Relaxed structures from a DFT study of an adlayer of acac on Ni-terminated δ-Ni2Si(100) (axes b < a < c)

They can include metastable forms and reference structures, such as a clean host or a free molecule. Learned potentials proposed many of the starting structures, and made any amorphous part.

A slab (C25H35Ni48O10Si24), relaxed in rev-vdW-DF2 with the first 32 atoms held:
142
Lattice="10.2355 0 0 -0.551 10.2207 0 0 0 27.5" pbc="T T F"
Ni 0.311 1.679 6
Ni 7.85 4.234 6
Ni 5.154 6.789 6
Ni 2.457 9.344 6
Ni 4.737 0.949 6.646
Ni 2.041 3.504 6.646
Ni 9.58 6.059 6.646
Ni 6.883 8.614 6.646
Si 9.008 0.055 6.872
Si 6.311 2.61 6.872
Si 3.615 5.165 6.872
Si 0.918 7.72 6.872
Si 2.542 1.332 7.232
Si -0.155 3.887 7.232
Si 7.384 6.443 7.232
Si 4.687 8.998 7.232
Ni 8.507 2.226 7.459
Ni 5.81 4.782 7.459
Ni 3.114 7.337 7.459
Ni 0.417 9.892 7.459
Ni 6.777 0.401 8.104
Ni 4.081 2.956 8.104
Ni 1.384 5.511 8.104
Ni 8.923 8.067 8.104
Ni 0.762 2.154 8.508
Ni 8.3 4.709 8.508
Ni 5.604 7.264 8.508
Ni 2.907 9.819 8.508
Ni 9.268 0.329 9.154
Ni 6.571 2.884 9.154
Ni 3.874 5.439 9.154
Ni 1.178 7.994 9.154
Si 4.975 1.222 9.228
Si 7.157 8.871 9.333
Si 2.297 3.757 9.376
Si 9.836 6.328 9.353
Si 0.659 10.147 9.732
Si 8.73 2.507 9.751
Si 6.056 5.041 9.767
Si 3.358 7.577 9.786
Ni 4.96 9.28 9.808
Ni 2.785 1.56 9.941
Ni 0.093 4.146 9.911
Ni 7.632 6.683 9.95
Ni 4.496 3.447 10.55
Ni 1.786 5.936 10.6
Ni 9.322 8.458 10.575
Ni 7.268 0.872 10.674
Ni 0.25 1.75 11.005
Ni 5.296 6.91 10.979
Ni 2.591 9.41 11.04
Ni 7.878 4.307 11.113
Ni 4.801 0.973 11.447
Ni 9.573 6.061 11.635
Ni 6.921 8.688 11.613
Ni 2.048 3.286 11.65
Si 6.35 2.684 11.853
Si 9.029 0.05 12.025
Si 3.496 5.008 12.002
Ni 0.481 9.894 12.018
Si 0.92 7.64 12.077
Si 4.703 9.026 12.054
Si -0.143 3.88 12.196
Ni 3.141 7.247 12.208
Ni 5.706 4.869 12.375
Si 7.443 6.572 12.356
Si 2.678 1.189 12.499
Ni 8.47 2.193 12.575
Ni 4.237 2.861 12.926
Ni 1.455 5.368 13.038
Ni 9.16 8.232 13.081
Ni 6.47 0.355 13.205
H 0.454 1.641 13.6
O 7.139 6.512 14.047
O 3.736 7.614 14.013
O 2.686 0.87 14.285
O 5.296 1.723 14.25
C 6.386 5.38 14.282
C 4.989 5.533 14.27
O 8.486 1.974 14.534
H 8.068 4.167 14.559
C 0.496 1.507 14.677
C 4.465 6.865 14.69
H 1.401 8.965 14.672
H 9.933 4.011 14.838
H 4.406 4.757 14.774
O 6.509 9.727 14.822
O 2.074 5.095 14.944
H 1.537 7.225 14.853
H 6.566 3.38 15.03
C 7.097 4.326 15.02
H 9.741 5.757 14.962
O 9.165 8.093 14.966
C 1.701 1.07 15.157
C 9.488 1.745 15.291
C 1.281 8.149 15.393
C 5.118 1.684 15.542
H 3.456 3.073 15.517
C -0.197 4.861 15.528
C 1.237 4.913 15.921
C -0.132 7.996 15.852
H 7.245 4.704 16.05
C 6.201 10.07 16.01
C 4.788 7.23 16.072
C 4.288 2.751 16.163
H 1.996 8.248 16.217
H 5.866 7.105 16.261
H 4.433 8.243 16.294
C 5.771 0.794 16.377
H 4.91 3.631 16.372
H 9.357 4.746 16.372
C 1.993 0.748 16.589
H 3 0.332 16.692
H 4.291 6.48 16.729
C 9.287 1.832 16.772
H 7.925 9.077 16.778
H 1.264 0.019 16.971
H 8.254 2.127 16.995
H 3.902 2.44 17.137
C 6.956 9.429 17.137
H 1.901 1.656 17.204
H 9.984 2.575 17.188
O 7.797 6.544 17.208
C -0.329 7.661 17.199
H 9.511 0.874 17.258
C 1.493 4.724 17.288
H 5.596 0.921 17.447
H 6.416 8.553 17.518
O 3.826 5.053 17.745
C 8.811 6.957 17.803
H 0.564 7.752 17.821
H 0.577 4.579 17.863
H 7.071 10.13 17.974
C 2.666 4.769 18.107
C 8.936 6.661 19.295
H 8.607 5.63 19.489
C 2.467 4.405 19.576
H 2.876 3.395 19.747
H -0.286 6.814 19.689
H 8.246 7.325 19.841
H 1.417 4.41 19.894
H 3.051 5.095 20.2
